Relaxed structures from a DFT study of interstitial C at the Si core of the basal 90° Shockley partial in SiC (P63mc)

They can include metastable forms and reference structures, such as a clean host or a free molecule. Learned potentials proposed many of the starting structures, and made any amorphous part.

The defect in the dipole's cell (C449Si448, charge -2), relaxed in r2SCAN:
897
Lattice="19.5527 -20.1928 -1.5565 17.7566 20.1928 1.5522 0 0 12.3107" pbc="T T T"
Si 8.977 -2.387 -0.183
C 8.893 -5.503 -0.065
C 17.565 -17.97 -0.016
Si 19.357 -17.346 -0.01
C 19.449 -15.452 -0.012
Si 15.929 -14.803 -0.015
Si 21.237 -14.825 -0.011
C 15.968 -12.909 -0.014
C 21.282 -12.922 -0.013
Si 14.203 -12.28 -0.018
Si 19.51 -12.289 -0.013
Si 24.853 -12.307 -0.019
C 14.206 -10.404 -0.018
C 19.522 -10.397 -0.011
C 24.868 -10.398 -0.013
Si 12.43 -9.792 -0.022
Si 17.744 -9.767 -0.013
Si 28.435 -9.761 -0.017
Si 23.088 -9.75 -0.01
C 12.415 -7.916 -0.023
C 17.725 -7.874 -0.01
C 23.083 -7.841 -0.005
C 28.448 -7.839 -0.013
Si 8.886 -7.353 -0.04
Si 14.175 -7.284 -0.014
Si 19.496 -7.238 -0.006
Si 24.87 -7.187 -0.006
Si 30.243 -7.22 -0.008
C 14.134 -5.406 -0.007
C 19.442 -5.35 0
C 24.849 -5.283 0
C 30.28 -5.325 -0.003
Si 10.648 -4.888 -0.019
Si 5.411 -4.812 -0.022
Si 15.881 -4.748 -0.001
Si 21.211 -4.698 0.002
Si 32.089 -4.703 -0.005
Si 26.651 -4.596 0.004
C 10.655 -3.056 -0.006
C 5.493 -2.925 -0.018
C 15.778 -2.857 0.011
C 21.085 -2.809 0.008
C 32.19 -2.805 -0.002
C 26.626 -2.679 0.013
Si 13.994 -2.255 0.01
Si 3.792 -2.238 0.012
Si 19.271 -2.194 0.01
Si 24.694 -2.078 0.018
Si 30.396 -2.148 -0.018
C 13.786 -0.367 0.035
C 19.031 -0.312 0.021
C 35.992 -0.306 0.007
Si 17.235 0.309 0.025
Si 22.512 0.351 0.029
C 4.057 -0.345 0.074
C 24.266 -0.237 0.053
Si 5.932 0.244 0.125
Si 11.993 0.227 0.076
Si 27.09 0.611 0.321
Si 9.407 0.204 1.205
C 8.074 -3.027 1.364
C 8.966 2.094 1.415
C 20.228 -17.981 1.532
Si 22.035 -17.362 1.536
C 22.117 -15.466 1.529
C 16.803 -15.436 1.524
Si 18.579 -14.811 1.526
Si 23.917 -14.85 1.523
C 13.325 -12.884 1.521
C 18.623 -12.914 1.526
C 23.953 -12.939 1.522
Si 16.855 -12.283 1.523
Si 22.178 -12.293 1.526
C 11.551 -10.407 1.517
C 16.861 -10.399 1.525
C 22.193 -10.394 1.528
C 27.541 -10.412 1.523
Si 9.774 -9.806 1.513
Si 15.086 -9.777 1.522
Si 20.411 -9.76 1.529
Si 25.763 -9.751 1.526
C 9.768 -7.94 1.506
C 15.067 -7.893 1.524
C 20.396 -7.861 1.532
C 25.767 -7.834 1.532
Si 11.533 -7.326 1.522
Si 16.829 -7.256 1.53
Si 22.175 -7.218 1.534
Si 27.555 -7.186 1.53
C 6.259 -5.454 1.514
C 11.513 -5.464 1.529
C 16.778 -5.371 1.537
C 22.127 -5.328 1.539
C 27.567 -5.28 1.534
Si 8.032 -4.877 1.456
Si 13.247 -4.788 1.532
Si 18.535 -4.723 1.541
Si 23.907 -4.664 1.533
Si 29.389 -4.663 1.536
C 2.892 -2.87 1.542
C 13.17 -2.897 1.547
C 23.787 -2.782 1.533
C 29.46 -2.768 1.542
Si 6.375 -2.358 1.527
Si 11.4 -2.312 1.529
Si 21.956 -2.162 1.547
Si 33.113 -2.18 1.54
Si 27.656 -2.092 1.524
C 33.318 -0.285 1.535
Si 35.132 0.331 1.541
Si 29.873 0.39 1.541
C 30.071 2.282 1.527
Si 5.178 2.797 1.546
Si 10.752 2.756 1.519
Si 21.466 2.863 1.549
Si 31.837 2.882 1.532
Si 26.636 3.045 1.528
C 5.246 4.697 1.537
C 10.686 4.657 1.534
C 16.066 4.711 1.547
C 21.39 4.755 1.544
C 31.915 4.774 1.534
C 26.653 4.892 1.532
Si 7.054 5.308 1.51
Si 12.469 5.313 1.543
Si 17.839 5.354 1.546
Si 23.143 5.413 1.541
Si 28.424 5.456 1.528
C 7.077 7.228 1.528
C 12.444 7.222 1.543
C 17.797 7.251 1.544
C 23.114 7.295 1.537
C 28.428 7.326 1.53
Si 10.655 7.852 1.54
Si 16.014 7.867 1.545
Si 21.34 7.89 1.54
Si 26.649 7.915 1.526
C 10.66 9.766 1.544
C 16.008 9.762 1.545
C 21.328 9.77 1.539
C 26.645 9.78 1.526
Si 14.231 10.399 1.546
Si 19.558 10.397 1.542
Si 24.868 10.384 1.532
C 14.255 12.304 1.55
C 19.574 12.288 1.545
C 24.868 12.254 1.531
Si 16.042 12.928 1.549
Si 21.349 12.9 1.541
C 21.392 14.782 1.543
C 18.417 -2.831 1.551
Si 16.617 -2.216 1.553
C 11.155 -0.422 1.596
C 1.345 -0.318 1.552
C 16.39 -0.331 1.575
C 21.661 -0.288 1.557
C 28.141 -0.243 1.587
Si 3.15 0.302 1.569
Si 14.572 0.283 1.593
Si 19.887 0.329 1.556
Si 25.154 0.576 1.608
C 3.35 2.194 1.552
C 14.38 2.176 1.557
C 19.715 2.223 1.551
C 24.894 2.431 1.553
Si 16.154 2.819 1.554
C 16.1 14.822 1.553
Si 17.892 15.45 1.551
C 18.006 17.346 1.559
Si 16.251 17.991 1.558
C 6.746 -0.522 1.761
C 8.278 -0.527 2.474
Si 8.811 -2.357 2.907
Si 27.147 0.584 2.923
Si 8.886 -7.339 3.041
C 8.882 -5.478 3.019
Si 10.622 -4.832 3.05
C 26.567 -2.698 3.018
Si 7.939 2.719 2.974
C 7.952 4.64 3.028
C 17.577 -17.966 3.063
Si 19.363 -17.342 3.068
C 19.451 -15.448 3.066
Si 15.949 -14.783 3.063
Si 21.238 -14.822 3.066
C 15.979 -12.896 3.064
C 21.282 -12.92 3.065
Si 14.209 -12.278 3.06
Si 19.51 -12.287 3.066
Si 24.854 -12.309 3.059
C 14.209 -10.403 3.061
C 19.522 -10.396 3.067
C 24.868 -10.4 3.065
Si 12.433 -9.795 3.057
Si 17.744 -9.767 3.066
Si 23.087 -9.753 3.068
Si 28.435 -9.761 3.064
C 12.421 -7.925 3.056
C 17.724 -7.874 3.069
C 23.08 -7.845 3.072
C 28.448 -7.838 3.071
Si 14.177 -7.285 3.062
Si 19.496 -7.238 3.072
Si 24.864 -7.192 3.071
Si 30.239 -7.209 3.077
C 14.137 -5.407 3.067
C 19.443 -5.35 3.079
C 24.835 -5.289 3.075
C 30.27 -5.297 3.089
Si 5.412 -4.817 3.064
Si 15.88 -4.746 3.076
Si 21.212 -4.699 3.081
Si 32.086 -4.693 3.078
Si 26.626 -4.616 3.05
C 5.498 -2.939 3.074
C 10.578 -2.937 3.059
C 15.773 -2.854 3.088
C 21.093 -2.808 3.091
C 32.175 -2.793 3.086
Si 3.787 -2.247 3.082
Si 13.984 -2.249 3.092
Si 19.278 -2.195 3.092
Si 24.641 -2.109 3.06
Si 30.383 -2.106 3.092
C 13.697 -0.367 3.148
C 3.972 -0.349 3.112
C 19.055 -0.311 3.104
C 24.247 -0.279 3.084
C 36.008 -0.305 3.075
C 30.68 -0.22 3.112
Si 5.765 0.241 3.148
Si 0.502 0.32 3.093
Si 17.255 0.31 3.104
Si 22.51 0.34 3.09
Si 32.495 0.363 3.09
C 6.066 2.131 3.069
C 11.66 2.118 3.09
C 17.068 2.204 3.092
C 22.339 2.246 3.091
C 32.7 2.253 3.07
C 27.519 2.412 3.053
Si 13.453 2.78 3.095
Si 18.826 2.841 3.09
Si 24.058 2.942 3.095
Si 34.474 2.864 3.074
Si 29.267 2.964 3.064
C 13.376 4.679 3.084
C 18.738 4.731 3.085
C 24.017 4.821 3.092
C 29.297 4.839 3.066
Si 9.757 5.278 3.067
Si 15.157 5.333 3.086
Si 20.501 5.373 3.082
Si 31.063 5.428 3.073
Si 25.77 5.465 3.07
C 9.758 7.204 3.077
C 15.122 7.236 3.084
C 20.461 7.265 3.08
C 25.763 7.331 3.07
Si 7.978 7.864 3.071
Si 13.334 7.857 3.084
Si 18.684 7.877 3.082
Si 23.989 7.911 3.075
Si 29.31 7.92 3.069
C 13.335 9.76 3.085
C 18.673 9.766 3.081
C 23.982 9.779 3.073
Si 11.556 10.412 3.085
Si 16.9 10.397 3.083
Si 22.211 10.394 3.077
C 11.577 12.327 3.092
C 16.922 12.295 3.086
C 22.218 12.275 3.079
Si 13.37 12.946 3.089
Si 18.701 12.918 3.084
Si 23.992 12.87 3.07
C 13.42 14.844 3.094
C 18.757 14.808 3.088
Si 20.541 15.428 3.085
Si 15.224 15.466 3.092
C 15.332 17.365 3.098
Si 18.913 17.979 3.097
Si 11.822 0.218 3.192
Si 8.339 0.213 4.296
C 8.06 -3.006 4.497
C 26.885 -0.261 4.544
C 8.793 2.081 4.505
C 20.227 -17.979 4.609
Si 22.032 -17.359 4.613
C 22.116 -15.464 4.605
C 16.808 -15.433 4.603
Si 18.582 -14.81 4.607
Si 23.916 -14.848 4.599
C 13.326 -12.881 4.599
C 18.624 -12.913 4.606
C 23.953 -12.938 4.599
Si 16.856 -12.282 4.605
Si 22.178 -12.293 4.604
C 11.551 -10.408 4.596
C 16.862 -10.398 4.606
C 22.193 -10.394 4.607
C 27.54 -10.412 4.6
Si 9.775 -9.807 4.589
Si 15.086 -9.777 4.602
Si 20.411 -9.759 4.607
Si 25.763 -9.75 4.604
C 9.768 -7.942 4.579
C 15.066 -7.892 4.604
C 20.397 -7.86 4.611
C 25.765 -7.831 4.61
Si 11.532 -7.323 4.586
Si 16.829 -7.256 4.608
Si 22.176 -7.217 4.612
Si 27.55 -7.175 4.607
C 6.26 -5.46 4.596
C 11.511 -5.458 4.582
C 16.777 -5.371 4.614
C 22.132 -5.324 4.619
C 27.544 -5.249 4.609
Si 8.024 -4.867 4.555
Si 13.253 -4.799 4.606
Si 18.535 -4.724 4.618
Si 23.915 -4.661 4.623
Si 29.347 -4.603 4.614
C 2.895 -2.865 4.623
C 13.184 -2.919 4.619
C 18.416 -2.833 4.627
C 23.817 -2.767 4.639
C 29.352 -2.636 4.619
Si 11.418 -2.365 4.63
Si 6.378 -2.299 4.61
Si 16.618 -2.217 4.627
Si 21.968 -2.163 4.63
Si 33.135 -2.178 4.612
Si 27.384 -2.065 4.589
C 1.359 -0.317 4.644
C 16.402 -0.332 4.637
C 33.382 -0.286 4.602
Si 14.597 0.285 4.648
Si 19.905 0.329 4.647
Si 35.165 0.334 4.612
Si 25.125 0.389 4.6
C 3.364 2.189 4.636
C 14.395 2.178 4.629
C 19.717 2.222 4.632
C 24.953 2.296 4.613
C 30.153 2.403 4.603
Si 10.682 2.683 4.602
Si 5.198 2.783 4.629
Si 16.161 2.822 4.629
Si 21.465 2.861 4.626
Si 31.895 2.936 4.609
Si 26.66 3.003 4.58
C 10.653 4.617 4.613
C 5.253 4.687 4.617
C 16.07 4.713 4.624
C 21.388 4.754 4.623
C 31.945 4.812 4.613
C 26.653 4.863 4.6
Si 7.061 5.295 4.59
Si 12.452 5.293 4.62
Si 17.84 5.355 4.623
Si 23.137 5.421 4.62
Si 28.422 5.455 4.603
C 7.079 7.221 4.606
C 12.435 7.211 4.62
C 17.798 7.251 4.621
C 23.11 7.3 4.616
C 28.424 7.326 4.607
Si 10.652 7.852 4.617
Si 16.015 7.868 4.621
Si 21.338 7.893 4.618
Si 26.649 7.922 4.606
C 10.659 9.765 4.621
C 16.009 9.762 4.622
C 21.326 9.772 4.617
C 26.645 9.784 4.605
Si 14.232 10.4 4.622
Si 19.557 10.397 4.62
Si 24.869 10.389 4.61
C 14.257 12.304 4.625
C 19.573 12.288 4.622
C 24.869 12.26 4.608
Si 16.043 12.928 4.625
Si 21.348 12.9 4.619
C 16.103 14.821 4.628
C 21.391 14.781 4.621
Si 17.895 15.45 4.628
C 18.011 17.348 4.635
Si 16.258 17.992 4.633
C 6.594 -0.402 4.69
C 21.707 -0.285 4.659
Si 3.177 0.298 4.669
Si 29.981 0.545 4.703
C 11.025 -0.535 4.84
C 9.483 -0.555 5.516
Si 27.909 0.574 5.764
Si 8.976 -2.386 5.972
C 17.578 -17.968 6.147
C 19.452 -15.45 6.147
Si 15.933 -14.8 6.14
Si 21.239 -14.823 6.146
C 15.97 -12.908 6.141
C 21.283 -12.921 6.144
Si 14.204 -12.279 6.14
Si 19.511 -12.288 6.145
Si 24.853 -12.307 6.138
C 14.206 -10.403 6.14
C 19.523 -10.396 6.146
C 24.867 -10.398 6.143
Si 12.43 -9.793 6.135
Si 17.744 -9.767 6.145
Si 23.086 -9.751 6.146
Si 28.434 -9.758 6.14
C 12.415 -7.916 6.133
C 17.725 -7.874 6.148
C 28.447 -7.832 6.145
Si 8.886 -7.353 6.116
Si 14.175 -7.284 6.143
Si 30.24 -7.207 6.14
C 8.892 -5.502 6.091
C 14.134 -5.406 6.149
C 30.273 -5.295 6.138
Si 10.648 -4.888 6.136
Si 5.411 -4.811 6.134
Si 32.094 -4.7 6.146
C 10.655 -3.056 6.149
C 5.493 -2.925 6.138
C 32.197 -2.808 6.143
Si 30.422 -2.109 6.147
C 11.687 2.119 6.146
C 32.717 2.254 6.15
C 27.53 2.388 6.089
Si 7.95 2.723 6.093
Si 24.075 2.922 6.147
Si 29.278 2.998 6.133
C 7.956 4.643 6.128
C 24.026 4.805 6.146
C 29.3 4.856 6.148
Si 9.758 5.281 6.147
Si 31.068 5.434 6.149
Si 25.775 5.459 6.136
C 25.764 7.326 6.143
Si 7.978 7.864 6.148
Si 29.309 7.918 6.148
C 23.983 9.779 6.15
Si 19.364 -17.344 6.151
C 23.081 -7.844 6.151
Si 19.496 -7.238 6.151
Si 24.865 -7.193 6.152
C 19.442 -5.35 6.156
C 24.84 -5.289 6.16
Si 15.881 -4.749 6.155
Si 21.211 -4.7 6.159
Si 26.631 -4.613 6.163
C 15.777 -2.858 6.166
C 21.088 -2.81 6.166
C 26.579 -2.696 6.174
Si 13.993 -2.255 6.165
Si 3.792 -2.238 6.168
Si 19.273 -2.197 6.167
Si 24.695 -2.105 6.19
C 13.783 -0.367 6.19
C 4.055 -0.345 6.229
C 19.042 -0.314 6.177
C 36.008 -0.305 6.158
C 24.415 -0.224 6.232
C 30.85 -0.248 6.154
Si 11.992 0.227 6.231
Si 0.495 0.322 6.172
Si 17.239 0.309 6.18
Si 22.572 0.36 6.194
Si 32.582 0.355 6.154
C 6.096 2.14 6.186
C 17.064 2.203 6.171
C 22.352 2.251 6.164
Si 13.465 2.792 6.158
Si 18.824 2.84 6.168
Si 34.485 2.867 6.158
C 13.38 4.686 6.159
C 18.736 4.73 6.163
Si 15.16 5.336 6.16
Si 20.498 5.373 6.159
C 9.758 7.207 6.154
C 15.123 7.238 6.16
C 20.46 7.265 6.157
Si 13.334 7.857 6.158
Si 18.683 7.877 6.16
Si 23.99 7.911 6.15
C 13.335 9.76 6.16
C 18.673 9.766 6.16
Si 11.557 10.412 6.16
Si 16.9 10.397 6.161
Si 22.211 10.393 6.155
C 11.58 12.325 6.164
C 16.922 12.295 6.163
C 22.218 12.274 6.156
Si 13.373 12.945 6.164
Si 18.702 12.918 6.162
Si 23.993 12.867 6.15
C 13.426 14.841 6.166
C 18.758 14.809 6.165
Si 20.542 15.431 6.164
Si 15.229 15.463 6.167
C 15.346 17.359 6.171
Si 18.916 17.98 6.177
Si 5.931 0.244 6.28
C 28.226 -0.233 7.374
Si 9.406 0.204 7.36
C 8.074 -3.027 7.519
Si 8.032 -4.877 7.612
Si 27.684 -2.061 7.631
C 8.966 2.094 7.571
Si 26.655 3.002 7.636
C 20.23 -17.982 7.692
Si 22.035 -17.363 7.695
C 22.117 -15.467 7.686
C 16.797 -15.441 7.68
Si 18.575 -14.814 7.683
Si 23.917 -14.85 7.679
C 13.321 -12.895 7.676
C 18.62 -12.916 7.682
C 23.953 -12.939 7.678
Si 16.852 -12.288 7.681
Si 22.178 -12.293 7.683
C 11.551 -10.411 7.674
C 16.861 -10.402 7.682
C 22.193 -10.393 7.685
C 27.541 -10.411 7.678
Si 9.774 -9.808 7.669
Si 15.086 -9.779 7.68
Si 20.412 -9.759 7.686
Si 25.763 -9.749 7.683
C 9.768 -7.941 7.661
C 15.067 -7.894 7.68
C 20.398 -7.86 7.689
C 25.768 -7.83 7.688
Si 11.533 -7.326 7.678
Si 16.829 -7.256 7.686
Si 22.177 -7.216 7.691
Si 27.554 -7.177 7.689
C 6.259 -5.454 7.67
C 11.512 -5.464 7.684
C 16.777 -5.371 7.693
C 22.13 -5.324 7.697
C 27.566 -5.259 7.691
Si 13.246 -4.788 7.687
Si 18.535 -4.724 7.697
Si 23.91 -4.658 7.7
Si 29.394 -4.657 7.693
C 2.892 -2.87 7.698
C 13.17 -2.897 7.702
C 18.415 -2.832 7.706
C 23.795 -2.766 7.708
C 29.473 -2.765 7.69
Si 6.374 -2.358 7.683
Si 11.399 -2.312 7.685
Si 16.616 -2.217 7.708
Si 21.956 -2.168 7.707
Si 33.132 -2.182 7.692
C 1.345 -0.317 7.711
C 16.387 -0.332 7.727
C 21.695 -0.288 7.71
C 33.388 -0.29 7.706
Si 3.15 0.303 7.726
Si 14.57 0.283 7.747
Si 19.899 0.328 7.707
Si 35.169 0.33 7.707
Si 29.97 0.375 7.651
C 3.351 2.194 7.709
C 14.379 2.176 7.711
C 19.721 2.223 7.704
C 30.085 2.284 7.664
C 24.917 2.376 7.698
Si 5.178 2.797 7.702
Si 10.751 2.756 7.674
Si 16.153 2.82 7.708
Si 21.469 2.866 7.702
Si 31.852 2.886 7.682
C 5.246 4.697 7.693
C 10.686 4.657 7.689
C 16.065 4.711 7.702
C 21.391 4.755 7.696
C 31.92 4.777 7.687
C 26.658 4.86 7.661
Si 7.054 5.308 7.666
Si 12.469 5.314 7.698
Si 17.838 5.354 7.701
Si 23.144 5.409 7.689
Si 28.421 5.456 7.683
C 7.077 7.228 7.683
C 12.443 7.223 7.698
C 17.797 7.251 7.699
C 23.115 7.291 7.688
C 28.425 7.325 7.687
Si 10.654 7.852 7.695
Si 16.013 7.868 7.7
Si 21.34 7.889 7.694
Si 26.649 7.916 7.684
C 10.659 9.767 7.698
C 16.008 9.762 7.7
C 21.328 9.769 7.694
C 26.645 9.781 7.683
Si 14.231 10.399 7.7
Si 19.559 10.396 7.698
Si 24.869 10.385 7.688
C 14.257 12.303 7.702
C 19.574 12.288 7.7
C 24.868 12.254 7.687
Si 16.043 12.927 7.703
Si 21.349 12.9 7.696
C 16.103 14.819 7.705
C 21.392 14.782 7.699
Si 17.895 15.449 7.706
C 18.011 17.345 7.712
Si 16.26 17.991 7.711
C 11.154 -0.422 7.752
Si 25.135 0.518 7.848
C 6.745 -0.522 7.916
C 8.278 -0.527 8.63
Si 27.354 0.539 8.779
Si 8.811 -2.358 9.063
Si 7.939 2.719 9.13
C 17.563 -17.971 9.221
Si 19.354 -17.346 9.226
C 19.446 -15.452 9.222
Si 15.927 -14.804 9.217
Si 21.235 -14.824 9.222
C 15.968 -12.912 9.219
C 21.28 -12.921 9.221
Si 14.203 -12.286 9.216
Si 19.508 -12.289 9.222
Si 24.855 -12.309 9.215
C 14.207 -10.409 9.216
C 19.522 -10.397 9.223
C 24.869 -10.399 9.221
Si 12.433 -9.798 9.213
Si 17.743 -9.768 9.222
Si 28.435 -9.759 9.219
Si 23.089 -9.749 9.224
C 12.421 -7.927 9.211
C 17.725 -7.875 9.225
C 23.086 -7.838 9.228
C 28.449 -7.837 9.224
Si 8.886 -7.341 9.196
Si 14.177 -7.285 9.218
Si 19.496 -7.238 9.228
Si 24.872 -7.182 9.228
Si 30.244 -7.217 9.227
C 8.881 -5.479 9.174
C 14.137 -5.407 9.222
C 19.443 -5.35 9.234
C 24.852 -5.271 9.232
C 30.281 -5.319 9.232
Si 5.411 -4.817 9.22
Si 10.621 -4.832 9.205
Si 15.879 -4.746 9.231
Si 21.212 -4.698 9.238
Si 32.094 -4.704 9.229
Si 26.647 -4.571 9.219
C 5.498 -2.939 9.229
C 10.577 -2.937 9.214
C 15.772 -2.854 9.243
C 21.09 -2.808 9.247
C 32.197 -2.809 9.23
C 26.604 -2.616 9.174
Si 3.786 -2.248 9.238
Si 13.983 -2.249 9.247
Si 19.275 -2.195 9.245
Si 24.681 -2.088 9.239
Si 30.403 -2.145 9.249
C 19.048 -0.311 9.246
C 30.727 -0.26 9.218
C 36.015 -0.307 9.249
Si 32.511 0.346 9.229
C 6.066 2.131 9.225
C 11.66 2.118 9.245
C 17.067 2.204 9.244
C 32.686 2.241 9.227
C 22.337 2.255 9.243
C 27.488 2.379 9.153
Si 13.453 2.781 9.25
Si 18.826 2.841 9.243
Si 24.059 2.943 9.246
Si 29.24 2.938 9.201
Si 34.464 2.859 9.233
C 7.952 4.641 9.184
C 13.375 4.679 9.239
C 18.738 4.731 9.238
C 24.021 4.815 9.232
C 29.288 4.817 9.215
Si 9.758 5.278 9.223
Si 15.157 5.333 9.241
Si 20.5 5.374 9.236
Si 25.782 5.436 9.219
Si 31.052 5.414 9.225
C 9.758 7.205 9.232
C 15.122 7.236 9.239
C 20.461 7.265 9.233
C 25.768 7.311 9.222
Si 7.978 7.864 9.226
Si 13.334 7.857 9.239
Si 18.683 7.877 9.236
Si 23.993 7.903 9.227
Si 29.307 7.913 9.227
C 13.335 9.761 9.239
C 18.673 9.765 9.237
C 23.985 9.773 9.227
Si 11.556 10.414 9.236
Si 16.9 10.397 9.239
Si 22.213 10.391 9.232
C 11.577 12.329 9.238
C 16.922 12.295 9.241
C 22.219 12.273 9.234
Si 13.371 12.944 9.241
Si 18.701 12.917 9.24
Si 23.993 12.869 9.226
C 13.425 14.839 9.243
C 18.758 14.807 9.243
Si 20.541 15.428 9.24
Si 15.229 15.462 9.245
C 15.345 17.358 9.248
C 13.696 -0.367 9.302
C 3.972 -0.349 9.269
C 24.254 -0.238 9.289
Si 5.765 0.241 9.304
Si 11.821 0.218 9.347
Si 0.505 0.319 9.258
Si 17.25 0.31 9.252
Si 22.498 0.357 9.265
Si 18.913 17.978 9.253
C 28.112 -0.212 10.255
Si 8.34 0.213 10.452
C 11.551 -10.412 10.749
Si 9.775 -9.81 10.743
C 9.769 -7.944 10.734
Si 11.532 -7.324 10.741
C 11.511 -5.458 10.737
Si 8.024 -4.868 10.71
C 8.06 -3.006 10.652
Si 27.525 -1.956 10.722
Si 29.812 0.416 10.701
C 8.794 2.081 10.661
C 30.06 2.297 10.748
Si 26.654 2.934 10.742
Si 7.061 5.295 10.745
C 20.222 -17.981 10.764
Si 22.03 -17.36 10.767
C 22.115 -15.465 10.76
C 16.793 -15.443 10.757
Si 18.572 -14.815 10.76
Si 23.915 -14.849 10.753
C 13.323 -12.894 10.754
C 18.619 -12.917 10.76
C 23.952 -12.938 10.754
Si 16.851 -12.289 10.758
Si 22.177 -12.293 10.758
C 16.86 -10.402 10.759
C 22.194 -10.393 10.761
C 27.541 -10.413 10.755
Si 15.085 -9.779 10.756
Si 20.412 -9.758 10.762
Si 25.764 -9.748 10.759
C 15.066 -7.893 10.758
C 20.399 -7.858 10.766
C 25.768 -7.83 10.764
Si 16.829 -7.256 10.763
Si 22.179 -7.213 10.768
Si 27.552 -7.17 10.761
C 6.26 -5.461 10.751
C 16.776 -5.371 10.769
C 22.136 -5.32 10.774
C 27.558 -5.247 10.763
Si 13.253 -4.799 10.761
Si 18.534 -4.723 10.773
Si 23.921 -4.653 10.776
Si 29.381 -4.64 10.774
C 2.894 -2.865 10.779
C 13.184 -2.919 10.774
C 18.414 -2.832 10.781
C 23.821 -2.761 10.783
C 29.434 -2.756 10.779
Si 11.419 -2.365 10.785
Si 6.378 -2.299 10.765
Si 16.617 -2.216 10.782
Si 21.964 -2.158 10.787
Si 33.126 -2.187 10.77
C 6.595 -0.402 10.846
C 1.36 -0.318 10.806
C 16.401 -0.331 10.789
C 21.66 -0.285 10.797
C 33.345 -0.293 10.773
Si 3.177 0.297 10.828
Si 14.596 0.285 10.802
Si 19.882 0.328 10.792
Si 35.141 0.329 10.778
Si 25.076 0.441 10.821
C 3.365 2.188 10.793
C 14.395 2.179 10.784
C 19.711 2.224 10.784
C 24.909 2.332 10.776
Si 10.683 2.683 10.758
Si 5.199 2.782 10.786
Si 16.161 2.823 10.783
Si 21.46 2.866 10.784
Si 31.829 2.884 10.76
C 10.653 4.617 10.768
C 5.253 4.687 10.773
C 16.07 4.713 10.779
C 21.388 4.757 10.775
C 26.657 4.821 10.752
C 31.913 4.774 10.764
Si 12.452 5.293 10.775
Si 17.841 5.355 10.778
Si 23.138 5.42 10.769
Si 28.417 5.429 10.76
C 7.08 7.221 10.761
C 12.436 7.212 10.775
C 17.799 7.251 10.776
C 23.111 7.298 10.766
C 28.424 7.309 10.763
Si 10.653 7.853 10.772
Si 16.015 7.868 10.777
Si 21.339 7.891 10.771
Si 26.651 7.911 10.759
C 10.66 9.767 10.775
C 16.009 9.762 10.777
C 21.327 9.77 10.772
C 26.645 9.776 10.758
Si 14.232 10.4 10.778
Si 19.558 10.397 10.776
Si 24.87 10.384 10.765
C 14.256 12.304 10.78
C 19.573 12.287 10.778
C 24.87 12.257 10.763
Si 16.043 12.927 10.78
Si 21.348 12.898 10.774
C 16.102 14.82 10.784
C 21.391 14.78 10.777
Si 17.895 15.449 10.784
C 18.012 17.346 10.791
Si 16.259 17.99 10.791
C 11.026 -0.535 10.996
C 26.785 -0.157 11.051
C 9.484 -0.555 11.671
Si 7.951 2.723 12.248
C 30.65 -0.252 12.277
Si 0.486 0.32 12.329
Si 32.465 0.348 12.293
C 6.097 2.14 12.341
C 11.688 2.119 12.301
C 17.062 2.204 12.326
C 32.674 2.24 12.3
C 22.335 2.253 12.319
C 27.497 2.407 12.314
Si 13.466 2.792 12.314
Si 18.822 2.841 12.324
Si 24.054 2.948 12.31
Si 29.241 2.939 12.297
Si 34.456 2.856 12.308
C 7.956 4.644 12.283
C 13.381 4.685 12.315
C 18.737 4.731 12.318
C 24.017 4.823 12.303
C 29.291 4.82 12.303
Si 9.758 5.282 12.302
Si 15.161 5.336 12.316
Si 20.5 5.373 12.316
Si 25.778 5.445 12.29
Si 31.052 5.415 12.304
C 9.758 7.207 12.309
C 15.124 7.237 12.315
C 20.461 7.266 12.312
C 25.767 7.318 12.295
Si 7.978 7.864 12.303
Si 13.335 7.856 12.313
Si 18.684 7.877 12.315
Si 23.992 7.905 12.305
Si 29.309 7.912 12.301
C 13.337 9.758 12.315
C 18.672 9.766 12.315
C 23.984 9.775 12.305
Si 11.558 10.409 12.315
Si 16.899 10.397 12.317
Si 22.212 10.391 12.31
C 11.581 12.319 12.32
C 16.921 12.296 12.319
C 22.219 12.272 12.312
Si 13.372 12.943 12.321
Si 18.701 12.918 12.318
Si 23.993 12.866 12.305
C 13.426 14.838 12.324
C 18.757 14.809 12.322
Si 20.541 15.43 12.319
Si 15.227 15.462 12.324
C 15.341 17.359 12.328
Si 18.914 17.979 12.334
